Relaxed crystal structures

YIn(AsO4)2 (I-4m2), relaxed in B3LYP:
{"group": "I-4m2", "cell": {"a": 7.04, "c": 6.273}, "sites": [["Y", "2a", 0, 0, 0], ["In", "2c", 0, 0.5, 0.25], ["As", "2b", 0, 0, 0.5], ["As", "2d", 0, 0.5, 0.75], ["O", "8i", 0.1825, 0, 0.6768], ["O", "8i", 0.3208, 0, 0.0704]]}

Y4ScIn3(AsO4)8 (I-42m), relaxed in B3LYP:
{"group": "I-42m", "cell": {"a": 9.932, "c": 12.528}, "sites": [["Y", "8i", 0.2492, 0.2492, 0.1252], ["Sc", "2a", 0, 0, 0], ["In", "2b", 0, 0, 0.5], ["In", "4d", 0, 0.5, 0.25], ["As", "4c", 0, 0.5, 0], ["As", "4e", 0, 0, 0.2489], ["As", "8i", 0.2489, 0.2489, 0.8755], ["O", "8i", 0.0888, 0.0888, 0.1577], ["O", "8i", 0.0897, 0.0897, 0.6611], ["O", "8i", 0.1561, 0.1561, 0.9621], ["O", "8i", 0.1596, 0.1596, 0.4641], ["O", "16j", 0.0896, 0.4099, 0.0897], ["O", "16j", 0.1585, 0.3412, 0.2868]]}

PrY3In4(AsO4)8 (I-42m), relaxed in B3LYP:
{"group": "I-42m", "cell": {"a": 10.03, "c": 12.575}, "sites": [["Pr", "2a", 0, 0, 0], ["Y", "2b", 0, 0, 0.5], ["Y", "4d", 0, 0.5, 0.25], ["In", "8i", 0.2479, 0.2479, 0.3754], ["As", "4c", 0, 0.5, 0], ["As", "4e", 0, 0, 0.253], ["As", "8i", 0.2467, 0.2467, 0.6263], ["O", "8i", 0.0914, 0.0914, 0.3403], ["O", "8i", 0.0924, 0.0924, 0.8324], ["O", "8i", 0.1569, 0.1569, 0.5384], ["O", "8i", 0.1668, 0.1668, 0.0334], ["O", "16j", 0.0902, 0.4088, 0.4116], ["O", "16j", 0.1603, 0.3388, 0.2156]]}

TlY4In3(AsO4)8 (I-42m), relaxed in B3LYP:
{"group": "I-42m", "cell": {"a": 9.996, "c": 12.567}, "sites": [["Tl", "2a", 0, 0, 0], ["Y", "8i", 0.2491, 0.2491, 0.3755], ["In", "2b", 0, 0, 0.5], ["In", "4d", 0, 0.5, 0.25], ["As", "4c", 0, 0.5, 0], ["As", "4e", 0, 0, 0.2508], ["As", "8i", 0.2471, 0.2471, 0.6259], ["O", "8i", 0.0897, 0.0897, 0.3397], ["O", "8i", 0.0905, 0.0905, 0.8375], ["O", "8i", 0.1565, 0.1565, 0.5371], ["O", "8i", 0.163, 0.163, 0.0367], ["O", "16j", 0.0893, 0.4106, 0.4102], ["O", "16j", 0.1574, 0.3395, 0.714]]}

Y4In3(BAs2O8)(AsO4)6 (I-42m), relaxed in B3LYP:
{"group": "I-42m", "cell": {"a": 10.162, "c": 12.23}, "sites": [["Y", "8i", 0.244, 0.244, 0.3884], ["In", "2a", 0, 0, 0], ["In", "4d", 0, 0.5, 0.25], ["B", "2b", 0, 0, 0.5], ["As", "4c", 0, 0.5, 0], ["As", "4e", 0, 0, 0.2965], ["As", "8i", 0.2217, 0.2217, 0.1385], ["O", "8i", 0.0773, 0.0773, 0.4111], ["O", "8i", 0.0919, 0.0919, 0.7871], ["O", "8i", 0.1411, 0.1411, 0.0335], ["O", "8i", 0.1856, 0.1856, 0.5594], ["O", "16j", 0.0877, 0.4111, 0.9092], ["O", "16j", 0.1247, 0.3044, 0.2278]]}

Y4BiIn3(AsO4)8 (I-42m), relaxed in B3LYP:
{"group": "I-42m", "cell": {"a": 10.023, "c": 12.626}, "sites": [["Y", "8i", 0.2486, 0.2486, 0.3756], ["Bi", "2a", 0, 0, 0], ["In", "2b", 0, 0, 0.5], ["In", "4d", 0, 0.5, 0.25], ["As", "4c", 0, 0.5, 0], ["As", "4e", 0, 0, 0.2539], ["As", "8i", 0.245, 0.245, 0.6268], ["O", "8i", 0.0899, 0.0899, 0.3417], ["O", "8i", 0.0915, 0.0915, 0.8319], ["O", "8i", 0.155, 0.155, 0.538], ["O", "8i", 0.1656, 0.1656, 0.0377], ["O", "16j", 0.0892, 0.4107, 0.4105], ["O", "16j", 0.1575, 0.3396, 0.7143]]}

Y4In3Ga(AsO4)8 (I-42m), relaxed in B3LYP:
{"group": "I-42m", "cell": {"a": 9.88, "c": 12.601}, "sites": [["Y", "8i", 0.2469, 0.2469, 0.3746], ["In", "2a", 0, 0, 0], ["In", "4d", 0, 0.5, 0.25], ["Ga", "2b", 0, 0, 0.5], ["As", "4c", 0, 0.5, 0], ["As", "4e", 0, 0, 0.2376], ["As", "8i", 0.2318, 0.2318, 0.6253], ["O", "8i", 0.0891, 0.0891, 0.8555], ["O", "8i", 0.0925, 0.0925, 0.3214], ["O", "8i", 0.1393, 0.1393, 0.5338], ["O", "8i", 0.1755, 0.1755, 0.0404], ["O", "16j", 0.09, 0.41, 0.4105], ["O", "16j", 0.1411, 0.3244, 0.7138]]}

LuY3In4(AsO4)8 (I-42m), relaxed in B3LYP:
{"group": "I-42m", "cell": {"a": 9.937, "c": 12.537}, "sites": [["Lu", "2a", 0, 0, 0], ["Y", "2b", 0, 0, 0.5], ["Y", "4d", 0, 0.5, 0.25], ["In", "8i", 0.2495, 0.2495, 0.1252], ["As", "4c", 0, 0.5, 0], ["As", "4e", 0, 0, 0.2492], ["As", "8i", 0.2489, 0.2489, 0.8754], ["O", "8i", 0.0909, 0.0909, 0.16], ["O", "8i", 0.0912, 0.0912, 0.662], ["O", "8i", 0.1585, 0.1585, 0.9645], ["O", "8i", 0.1614, 0.1614, 0.4656], ["O", "16j", 0.0913, 0.4085, 0.0884], ["O", "16j", 0.1602, 0.3396, 0.7855]]}

LaY3In4(AsO4)8 (I-42m), relaxed in B3LYP:
{"group": "I-42m", "cell": {"a": 10.044, "c": 12.588}, "sites": [["La", "2a", 0, 0, 0], ["Y", "2b", 0, 0, 0.5], ["Y", "4d", 0, 0.5, 0.25], ["In", "8i", 0.2473, 0.2473, 0.3753], ["As", "4c", 0, 0.5, 0], ["As", "4e", 0, 0, 0.2539], ["As", "8i", 0.2461, 0.2461, 0.6266], ["O", "8i", 0.0914, 0.0914, 0.3409], ["O", "8i", 0.0927, 0.0927, 0.8307], ["O", "8i", 0.1562, 0.1562, 0.5393], ["O", "8i", 0.168, 0.168, 0.033], ["O", "16j", 0.09, 0.4088, 0.4115], ["O", "16j", 0.16, 0.3385, 0.2157]]}

Y4In3Al(AsO4)8 (I-42m), relaxed in B3LYP:
{"group": "I-42m", "cell": {"a": 9.855, "c": 12.619}, "sites": [["Y", "8i", 0.2462, 0.2462, 0.3739], ["In", "2a", 0, 0, 0], ["In", "4d", 0, 0.5, 0.25], ["Al", "2b", 0, 0, 0.5], ["As", "4c", 0, 0.5, 0], ["As", "4e", 0, 0, 0.2352], ["As", "8i", 0.227, 0.227, 0.6251], ["O", "8i", 0.0892, 0.0892, 0.8581], ["O", "8i", 0.0931, 0.0931, 0.3179], ["O", "8i", 0.1326, 0.1326, 0.536], ["O", "8i", 0.1802, 0.1802, 0.0406], ["O", "16j", 0.0898, 0.4095, 0.4106], ["O", "16j", 0.1376, 0.3211, 0.7139]]}
